Relaxed structures from a DFT study of interstitial H at the As core of the 30° Shockley partial in GaAs (F-43m)

They can include metastable forms and reference structures, such as a clean host or a free molecule. Learned potentials proposed many of the starting structures, and made any amorphous part.

The defect in the dipole's cell (As288Ga288H, charge +3), relaxed in r2SCAN:
577
Lattice="21.4436 -19.6645 0.9696 20.3312 19.6645 -0.8532 0 0 16.0337" pbc="T T T"
As 12.493 9.411 -0.361
Ga 28.724 10.22 -0.287
As 17.2 6.135 -0.183
As 24.153 6.123 -0.152
Ga 19.522 6.944 -0.152
Ga 26.46 6.935 -0.205
As 19.49 9.398 -0.169
As 26.427 9.387 -0.212
Ga 14.832 10.217 -0.236
Ga 21.807 10.208 -0.164
As 14.854 12.677 -0.209
Ga 24.116 13.477 -0.158
As 21.919 2.852 -0.067
Ga 17.279 3.685 -0.115
Ga 24.225 3.67 -0.094
As 21.806 12.665 -0.13
Ga 17.186 13.487 -0.14
As 17.252 15.945 -0.052
As 24.139 15.934 -0.083
Ga 19.581 16.777 -0.029
As 19.729 -0.416 0.073
Ga 15.227 0.403 0.069
Ga 22.032 0.399 0.052
As 17.565 -3.687 0.219
Ga 26.864 -2.858 0.241
As 12.978 -0.469 0.153
Ga 12.993 -2.937 0.293
As 29.292 -6.931 0.401
As 31.642 -3.589 0.396
Ga 10.73 -6.312 0.472
Ga 31.622 -6.07 0.495
As 10.757 -3.899 0.48
As 8.392 -7.009 0.593
Ga 6.102 -2.902 0.713
H 10.981 2.862 0.672
Ga 33.996 -2.813 0.858
As 6.146 -0.421 0.851
Ga 3.903 0.444 0.96
As 41.225 -0.423 1.095
Ga 38.934 0.411 1.162
As 4.207 2.888 1.196
As 34.163 -0.372 1.287
Ga 6.552 3.719 1.274
As 6.613 6.164 1.358
Ga 34.489 3.745 1.505
As 34.528 6.185 1.542
Ga 8.945 6.945 1.566
Ga 11.328 10.255 1.619
As 32.192 2.987 1.68
As 13.698 6.137 1.725
Ga 29.911 6.993 1.674
As 29.892 9.432 1.694
As 9.587 -0.622 1.778
Ga 13.902 3.699 1.849
As 27.624 6.132 1.792
Ga 16.031 6.956 1.806
As 16.004 9.409 1.783
As 22.962 9.391 1.838
Ga 18.33 10.216 1.833
Ga 25.272 10.2 1.8
As 25.263 12.653 1.829
As 18.442 2.857 1.919
As 25.387 2.855 1.915
Ga 20.755 3.672 1.925
Ga 27.685 3.677 1.854
As 20.683 6.126 1.862
Ga 22.996 6.937 1.852
As 18.341 12.673 1.868
Ga 20.66 13.488 1.884
Ga 23.026 16.775 1.949
As 30.045 -0.414 1.957
Ga 25.525 0.402 2.015
As 11.662 2.684 2.043
As 20.711 15.946 1.969
As 16.288 -0.422 2.127
As 23.223 -0.418 2.054
Ga 18.587 0.407 2.079
As 18.726 -16.79 2.208
Ga 21.034 -15.953 2.169
As 21.046 -3.683 2.196
Ga 16.414 -2.878 2.226
Ga 23.36 -2.87 2.197
Ga 11.824 0.242 2.161
As 21.103 -13.5 2.251
Ga 16.498 -12.671 2.313
Ga 23.419 -12.676 2.258
As 16.504 -10.222 2.34
As 23.447 -10.222 2.289
Ga 18.812 -9.406 2.293
Ga 25.769 -9.407 2.33
As 18.791 -6.952 2.279
As 25.766 -6.952 2.307
Ga 21.103 -6.137 2.261
As 14.121 -3.713 2.317
As 28.053 -3.678 2.287
Ga 30.374 -2.826 2.324
Ga 14.159 -6.168 2.357
Ga 28.091 -6.132 2.379
Ga 9.556 -3.019 2.413
Ga 32.169 0.648 2.387
As 30.445 -10.25 2.48
Ga 11.877 -9.446 2.469
As 11.863 -7.003 2.498
As 32.792 -6.935 2.534
Ga 7.234 -6.206 2.611
As 7.25 -3.758 2.665
Ga 7.491 0.409 2.748
Ga 35.133 -6.153 2.754
As 35.189 -3.694 2.842
Ga 37.542 -2.893 2.928
As 2.834 -0.423 2.968
Ga 0.549 0.423 3.031
As 37.789 -0.439 3.147
As 7.785 2.828 3.241
Ga 35.503 0.363 3.255
As 35.615 2.852 3.464
As 10.163 6.084 3.583
Ga 33.38 6.986 3.564
As 12.495 9.407 3.649
Ga 10.119 3.612 3.69
Ga 31.087 3.844 3.692
As 31.052 6.257 3.683
Ga 12.5 6.936 3.705
Ga 28.738 10.219 3.718
As 28.845 2.856 3.847
As 17.197 6.129 3.829
Ga 26.468 6.946 3.801
As 19.492 9.399 3.84
As 26.433 9.397 3.795
Ga 14.828 10.221 3.775
Ga 21.81 10.211 3.845
As 14.846 12.684 3.803
Ga 24.131 13.486 3.85
As 14.989 2.847 3.903
As 21.923 2.855 3.94
Ga 17.303 3.677 3.923
Ga 24.226 3.671 3.913
As 24.161 6.125 3.854
Ga 19.519 6.943 3.858
As 21.817 12.67 3.877
Ga 17.177 13.487 3.873
As 24.182 15.948 3.922
Ga 22.068 0.403 4.05
Ga 28.918 0.376 3.983
As 17.234 15.946 3.968
Ga 19.56 16.774 3.984
As 19.772 -0.417 4.074
As 26.63 -0.422 4.062
Ga 15.088 0.394 4.112
As 22.178 -16.781 4.168
Ga 17.574 -15.963 4.226
Ga 24.503 -15.944 4.178
As 17.582 -3.692 4.227
As 24.533 -3.688 4.224
Ga 19.884 -2.871 4.192
As 17.639 -13.506 4.303
As 24.575 -13.492 4.265
Ga 19.947 -12.68 4.263
Ga 26.901 -12.67 4.333
As 19.965 -10.224 4.295
As 26.946 -10.213 4.348
Ga 22.28 -9.406 4.29
As 15.33 -6.968 4.347
As 22.266 -6.952 4.274
Ga 17.634 -6.146 4.286
Ga 24.587 -6.141 4.297
Ga 12.959 -2.936 4.334
Ga 26.852 -2.867 4.257
As 12.78 -0.495 4.274
As 13.051 -10.244 4.442
Ga 15.351 -9.417 4.355
As 29.297 -6.929 4.407
As 31.66 -3.586 4.4
Ga 29.279 -9.399 4.459
Ga 10.671 -6.151 4.49
Ga 31.628 -6.068 4.501
As 10.64 -3.67 4.505
As 8.383 -6.997 4.601
Ga 6.17 -2.906 4.717
As 6.414 -0.439 4.815
Ga 34.037 -2.851 4.852
Ga 4.089 0.42 4.931
Ga 32.253 0.644 4.87
As 41.153 -0.424 5.123
Ga 38.863 0.415 5.203
As 4.245 2.877 5.191
As 34.379 -0.438 5.283
Ga 6.587 3.689 5.252
As 6.641 6.147 5.356
Ga 34.508 3.75 5.482
As 34.536 6.189 5.55
As 32.228 2.969 5.644
Ga 8.979 6.941 5.552
Ga 11.327 10.258 5.624
As 11.393 2.781 5.74
As 13.68 6.117 5.738
Ga 29.906 7.001 5.713
As 29.891 9.437 5.715
Ga 13.735 3.658 5.838
Ga 27.677 3.681 5.833
As 27.619 6.136 5.8
Ga 16.015 6.939 5.815
As 15.998 9.398 5.788
As 22.961 9.389 5.846
Ga 18.325 10.209 5.84
Ga 25.271 10.195 5.81
As 25.257 12.646 5.843
As 18.464 2.856 5.941
As 25.38 2.855 5.925
Ga 20.77 3.674 5.94
As 20.686 6.126 5.869
Ga 22.998 6.936 5.858
As 18.342 12.667 5.872
Ga 20.662 13.486 5.887
Ga 23.032 16.78 5.941
As 30.244 -0.357 5.953
As 20.717 15.944 5.966
As 16.32 -0.428 6.086
As 23.196 -0.421 6.082
Ga 18.61 0.404 6.057
Ga 25.488 0.401 6.053
As 18.712 -16.788 6.22
Ga 21.025 -15.951 6.179
As 21.043 -3.684 6.212
Ga 16.422 -2.883 6.224
Ga 23.355 -2.872 6.209
As 21.098 -13.497 6.261
Ga 16.503 -12.667 6.319
Ga 23.414 -12.669 6.267
As 23.448 -10.215 6.297
Ga 18.812 -9.404 6.305
Ga 25.772 -9.398 6.34
As 18.789 -6.951 6.294
As 25.775 -6.942 6.314
Ga 21.101 -6.138 6.273
As 14.135 -3.734 6.315
As 28.076 -3.658 6.291
Ga 30.403 -2.789 6.321
Ga 11.623 0.373 6.302
As 16.505 -10.218 6.353
Ga 11.877 -9.45 6.445
As 11.866 -7.008 6.441
Ga 14.168 -6.183 6.361
Ga 28.104 -6.119 6.384
As 30.449 -10.252 6.484
As 32.789 -6.933 6.544
Ga 7.228 -6.217 6.63
Ga 9.525 -3.016 6.628
As 7.226 -3.776 6.711
Ga 35.128 -6.15 6.773
As 35.174 -3.691 6.878
Ga 37.522 -2.881 6.949
As 2.869 -0.416 6.906
Ga 7.352 0.438 6.942
Ga 0.579 0.424 6.986
As 37.706 -0.42 7.202
As 9.513 -0.621 7.261
Ga 35.407 0.438 7.342
As 7.755 2.858 7.273
As 35.596 2.896 7.483
Ga 10.14 3.613 7.638
As 10.152 6.089 7.595
Ga 33.373 6.991 7.571
Ga 31.09 3.725 7.68
As 31.072 6.176 7.682
Ga 12.486 6.941 7.707
As 12.493 9.411 7.654
Ga 28.725 10.22 7.73
As 28.818 2.881 7.845
As 17.197 6.135 7.835
Ga 26.461 6.935 7.813
As 19.489 9.397 7.849
As 26.427 9.387 7.805
Ga 14.829 10.216 7.781
As 14.854 12.677 7.808
Ga 29.004 0.437 7.917
As 14.954 2.851 7.87
Ga 17.269 3.685 7.91
Ga 24.229 3.671 7.927
As 24.154 6.123 7.865
Ga 19.519 6.943 7.865
Ga 21.806 10.207 7.853
As 21.804 12.663 7.887
Ga 17.185 13.487 7.877
Ga 24.114 13.475 7.859
As 24.136 15.932 7.933
As 26.703 -0.409 8.038
As 21.924 2.852 7.957
As 17.251 15.945 7.965
Ga 19.58 16.777 7.986
As 19.733 -0.416 8.097
Ga 15.219 0.411 8.086
Ga 22.035 0.399 8.072
As 22.187 -16.781 8.164
Ga 17.571 -15.958 8.24
Ga 24.513 -15.947 8.168
As 17.568 -3.687 8.242
As 24.543 -3.68 8.229
Ga 19.873 -2.869 8.205
As 12.974 -0.46 8.183
As 17.637 -13.502 8.313
As 24.582 -13.494 8.261
Ga 19.945 -12.678 8.272
Ga 26.913 -12.683 8.323
As 19.968 -10.223 8.303
Ga 22.282 -9.403 8.298
As 22.272 -6.949 8.281
Ga 17.623 -6.143 8.298
Ga 24.592 -6.134 8.302
Ga 12.989 -2.925 8.319
Ga 26.864 -2.857 8.256
As 26.947 -10.222 8.351
Ga 15.34 -9.419 8.368
As 15.318 -6.968 8.366
As 29.293 -6.932 8.415
As 31.642 -3.588 8.412
As 13.03 -10.225 8.451
Ga 29.279 -9.403 8.46
Ga 10.731 -6.311 8.49
Ga 31.622 -6.069 8.51
As 10.758 -3.9 8.498
As 8.393 -7.01 8.609
Ga 6.099 -2.903 8.729
Ga 33.996 -2.813 8.874
As 6.136 -0.426 8.865
Ga 3.898 0.447 8.973
As 41.223 -0.423 9.109
Ga 38.932 0.411 9.177
As 4.209 2.889 9.206
As 34.164 -0.372 9.304
Ga 6.565 3.699 9.258
As 6.628 6.154 9.372
Ga 34.489 3.744 9.521
As 34.528 6.185 9.559
Ga 8.969 6.945 9.553
Ga 11.325 10.26 9.629
As 11.431 2.806 9.688
As 32.193 2.987 9.697
As 13.689 6.135 9.735
Ga 29.911 6.993 9.691
As 29.893 9.432 9.711
As 9.579 -0.625 9.786
Ga 13.746 3.681 9.826
As 27.625 6.132 9.809
Ga 16.019 6.949 9.822
As 16 9.405 9.798
Ga 18.326 10.214 9.849
Ga 25.271 10.199 9.817
As 25.262 12.652 9.845
As 18.435 2.858 9.938
As 25.39 2.854 9.934
Ga 20.75 3.672 9.945
Ga 27.688 3.677 9.872
As 20.681 6.125 9.878
Ga 22.995 6.936 9.869
As 22.961 9.39 9.854
As 18.339 12.672 9.884
Ga 20.658 13.486 9.9
As 30.045 -0.413 9.974
Ga 25.527 0.402 10.033
As 20.708 15.944 9.985
Ga 23.023 16.772 9.963
As 16.28 -0.416 10.146
As 23.225 -0.419 10.074
Ga 11.76 0.392 10.11
Ga 18.58 0.408 10.098
As 18.722 -16.79 10.221
Ga 21.029 -15.952 10.178
As 21.049 -3.684 10.215
Ga 16.412 -2.871 10.245
Ga 23.362 -2.87 10.214
As 21.101 -13.499 10.265
Ga 16.499 -12.673 10.331
Ga 23.418 -12.675 10.268
As 23.446 -10.22 10.303
Ga 18.813 -9.406 10.31
Ga 25.768 -9.403 10.34
As 18.793 -6.953 10.298
As 25.766 -6.949 10.321
Ga 21.105 -6.138 10.279
As 14.119 -3.705 10.338
As 28.052 -3.675 10.302
Ga 30.374 -2.825 10.34
As 16.506 -10.224 10.359
Ga 14.157 -6.162 10.378
Ga 28.09 -6.129 10.39
Ga 9.554 -3.015 10.427
Ga 32.17 0.649 10.404
As 30.445 -10.248 10.491
Ga 11.878 -9.446 10.487
As 11.863 -7.002 10.516
As 32.792 -6.932 10.55
Ga 7.234 -6.206 10.627
As 7.249 -3.76 10.678
Ga 7.488 0.413 10.748
Ga 35.133 -6.151 10.769
As 35.19 -3.692 10.859
Ga 37.543 -2.893 10.945
As 2.828 -0.425 10.98
Ga 0.545 0.422 11.046
As 37.79 -0.438 11.164
Ga 35.504 0.363 11.272
As 7.774 2.833 11.251
As 35.616 2.851 11.48
Ga 10.142 3.606 11.571
As 10.155 6.088 11.592
Ga 33.381 6.986 11.582
Ga 31.089 3.844 11.71
As 31.053 6.257 11.7
Ga 12.488 6.943 11.703
As 12.493 9.413 11.661
Ga 28.738 10.22 11.735
As 17.192 6.128 11.841
Ga 26.468 6.946 11.818
As 26.433 9.398 11.811
Ga 14.827 10.222 11.789
As 14.846 12.685 11.819
As 14.925 2.855 11.876
As 28.847 2.856 11.865
Ga 17.257 3.674 11.921
Ga 24.226 3.671 11.93
As 24.161 6.125 11.871
Ga 19.515 6.94 11.874
As 19.489 9.396 11.856
Ga 21.808 10.209 11.862
As 21.815 12.668 11.893
Ga 17.177 13.488 11.89
Ga 24.129 13.484 11.866
As 24.178 15.945 11.938
Ga 28.92 0.376 12.001
As 21.922 2.854 11.956
As 17.234 15.946 11.986
Ga 19.56 16.774 12.001
As 19.77 -0.417 12.09
As 26.632 -0.423 12.08
Ga 15.061 0.41 12.12
Ga 22.067 0.402 12.067
As 22.165 -16.781 12.177
Ga 17.575 -15.964 12.243
Ga 24.482 -15.941 12.171
As 17.582 -3.691 12.243
As 24.534 -3.688 12.241
Ga 19.884 -2.87 12.209
As 12.732 -0.431 12.236
As 17.64 -13.507 12.32
As 24.572 -13.489 12.274
Ga 19.947 -12.681 12.278
Ga 26.897 -12.665 12.324
As 19.966 -10.225 12.312
Ga 22.281 -9.407 12.305
As 22.268 -6.952 12.291
Ga 17.634 -6.145 12.303
Ga 24.588 -6.141 12.312
Ga 12.941 -2.888 12.33
Ga 26.853 -2.867 12.274
As 26.942 -10.209 12.358
Ga 15.351 -9.417 12.372
As 15.331 -6.968 12.364
As 29.295 -6.919 12.42
As 31.66 -3.584 12.417
As 13.052 -10.244 12.459
Ga 29.272 -9.385 12.457
Ga 10.672 -6.148 12.506
Ga 31.629 -6.066 12.515
As 10.637 -3.665 12.518
As 8.384 -6.995 12.617
Ga 6.166 -2.912 12.727
As 6.406 -0.445 12.813
Ga 34.038 -2.85 12.869
Ga 4.08 0.414 12.942
Ga 32.254 0.644 12.887
As 41.153 -0.424 13.141
Ga 38.864 0.414 13.221
As 4.198 2.875 13.191
Ga 6.514 3.703 13.201
As 34.381 -0.438 13.3
As 6.622 6.158 13.358
Ga 34.51 3.75 13.5
Ga 8.949 6.99 13.518
As 34.537 6.189 13.567
Ga 11.329 10.262 13.637
As 11.394 2.77 13.68
As 32.23 2.969 13.661
As 13.683 6.127 13.737
Ga 29.906 7.002 13.73
As 29.891 9.439 13.731
Ga 13.735 3.676 13.842
Ga 27.677 3.681 13.85
As 27.619 6.136 13.817
Ga 16.022 6.943 13.829
As 15.998 9.4 13.804
Ga 25.271 10.195 13.826
As 18.447 2.857 13.937
As 25.38 2.854 13.941
Ga 20.758 3.673 13.948
As 20.684 6.125 13.884
Ga 22.997 6.935 13.874
As 22.961 9.389 13.862
Ga 18.326 10.21 13.856
As 25.257 12.647 13.86
As 18.342 12.668 13.889
Ga 20.662 13.486 13.904
As 30.245 -0.357 13.971
As 20.718 15.945 13.984
Ga 23.033 16.779 13.959
As 16.307 -0.423 14.088
As 23.196 -0.421 14.098
Ga 18.601 0.406 14.068
Ga 25.488 0.401 14.07
As 18.712 -16.788 14.238
Ga 21.025 -15.951 14.196
As 21.043 -3.685 14.228
Ga 16.416 -2.879 14.236
Ga 23.355 -2.872 14.226
As 21.098 -13.497 14.277
Ga 16.504 -12.668 14.337
Ga 23.413 -12.669 14.279
As 23.448 -10.215 14.313
Ga 18.813 -9.405 14.321
As 18.79 -6.952 14.31
As 25.775 -6.941 14.331
Ga 21.102 -6.139 14.29
As 14.124 -3.717 14.308
As 28.077 -3.658 14.309
Ga 30.404 -2.789 14.339
Ga 11.608 0.362 14.311
As 16.506 -10.219 14.37
Ga 25.771 -9.397 14.353
Ga 14.164 -6.171 14.368
Ga 28.103 -6.118 14.401
As 30.439 -10.219 14.489
Ga 11.878 -9.448 14.461
As 11.866 -7.006 14.456
As 32.789 -6.93 14.562
Ga 7.228 -6.217 14.646
Ga 9.524 -3.02 14.642
As 7.223 -3.774 14.725
Ga 35.129 -6.149 14.79
As 35.175 -3.69 14.895
As 2.872 -0.416 14.925
Ga 7.346 0.405 14.935
Ga 37.523 -2.881 14.967
Ga 0.581 0.423 15.005
As 37.707 -0.42 15.22
As 7.624 2.857 15.247
Ga 9.851 3.824 15.166
As 9.514 -0.62 15.288
Ga 35.408 0.438 15.36
As 35.598 2.896 15.501
As 10.132 6.18 15.591
Ga 33.373 6.991 15.588
Ga 31.09 3.725 15.696
As 31.072 6.176 15.699
Ga 12.517 6.941 15.712
Ga 29.004 0.437 15.934
As 14.963 2.845 15.87
As 28.818 2.881 15.862
As 26.702 -0.41 16.055
As 22.184 -16.781 16.185
Ga 24.507 -15.945 16.189
As 24.543 -3.681 16.247
Ga 19.871 -2.869 16.219
Ga 17.574 -15.959 16.259
As 17.639 -13.502 16.331
As 24.576 -13.493 16.279
Ga 19.947 -12.679 16.291
Ga 26.903 -12.678 16.332
As 19.969 -10.224 16.321
Ga 22.284 -9.405 16.316
As 22.273 -6.95 16.299
Ga 17.622 -6.143 16.312
Ga 24.593 -6.136 16.32
As 26.944 -10.219 16.369
Ga 15.339 -9.416 16.381
As 15.316 -6.964 16.374
As 13.03 -10.224 16.467
Ga 29.274 -9.401 16.482
